Relaxed structures: Pm-3m ZrRh3(111) on Fm-3m Pt(111)

1 cell of ZrRh3(111) on 4 of Pt(111), with [01-1] along [10-1]; the film is strained by +0.3% and +0.3% in the plane and +0.0% along its normal. The learned potential PET-MAD placed the film on the substrate, for up to three pairs of terminations. DFT then relaxed up to 6 Å on each side of the interface, with the rest of the substrate held and the rest of the film rigid, and the same atoms of each slab alone.

The interface (24 Pt, 18 Rh and 6 Zr atoms), relaxed in r2SCAN+rVV10:
48
Lattice="5.5655 0 0 -2.7828 4.8199 0 0 0 38.4" pbc="T T F"
Pt 1.393 0.808 6.799
Pt 4.176 0.808 6.799
Pt 0.002 3.218 6.799
Pt 2.785 3.218 6.799
Pt 0.001 1.607 9.091
Pt 2.784 1.607 9.091
Pt -1.39 4.017 9.091
Pt 1.392 4.017 9.091
Pt 0 0 11.342
Pt 2.783 0 11.342
Pt -1.391 2.41 11.342
Pt 1.391 2.41 11.342
Pt 1.374 0.81 13.589
Pt 4.168 0.81 13.588
Pt -0.012 3.223 13.603
Pt 2.771 3.229 13.588
Pt 2.773 1.62 15.817
Pt -0.009 1.614 15.881
Pt -1.405 4.032 15.876
Pt 1.387 4.032 15.88
Pt 2.784 0.012 18.149
Pt -1.392 2.418 18.149
Pt 0.002 0.009 18.201
Pt 1.392 2.42 18.151
Rh 1.416 0.827 20.39
Rh 4.15 0.828 20.39
Rh 2.784 3.196 20.389
Zr 0 3.224 20.455
Zr 0.001 0.011 22.634
Rh 2.785 0.012 22.641
Rh -1.391 2.419 22.641
Rh 1.391 2.421 22.642
Rh 0.007 1.613 24.89
Zr 2.79 1.614 24.912
Rh -1.386 4.024 24.893
Rh 1.399 4.025 24.89
Rh 1.402 0.808 27.147
Rh 4.187 0.808 27.147
Zr 0.012 3.219 27.148
Rh 2.794 3.219 27.148
Zr 0.007 0.003 29.402
Rh 2.792 0.012 29.405
Rh -1.386 2.411 29.404
Rh 1.407 2.412 29.404
Rh 0.01 1.603 31.601
Zr 2.795 1.615 31.575
Rh -1.391 4.028 31.598
Rh 1.411 4.03 31.601

The strained slab of Pm-3m ZrRh3(111) alone (18 Rh and 6 Zr atoms), relaxed in r2SCAN+rVV10:
24
Lattice="5.5655 0 0 -2.7828 4.8199 0 0 0 25.6" pbc="T T F"
Rh 1.393 0.806 7.219
Rh 4.189 0.808 7.206
Rh 2.793 3.229 7.219
Zr 0.014 3.218 7.259
Zr 0.008 0.008 9.413
Rh -1.371 2.421 9.412
Rh 1.393 2.422 9.417
Rh 0.012 4.816 9.412
Rh 0.008 1.616 11.665
Zr 2.787 1.617 11.698
Rh -1.385 4.025 11.666
Rh 1.399 4.024 11.666
Rh 1.403 0.808 13.924
Rh 4.188 0.808 13.924
Zr 0.013 3.219 13.925
Rh 2.796 3.219 13.925
Zr 0.008 0.003 16.179
Rh 2.793 0.011 16.182
Rh -1.385 2.411 16.181
Rh 1.408 2.412 16.181
Rh 0.012 1.603 18.378
Zr 2.796 1.615 18.351
Rh -1.389 4.028 18.375
Rh 1.412 4.03 18.378
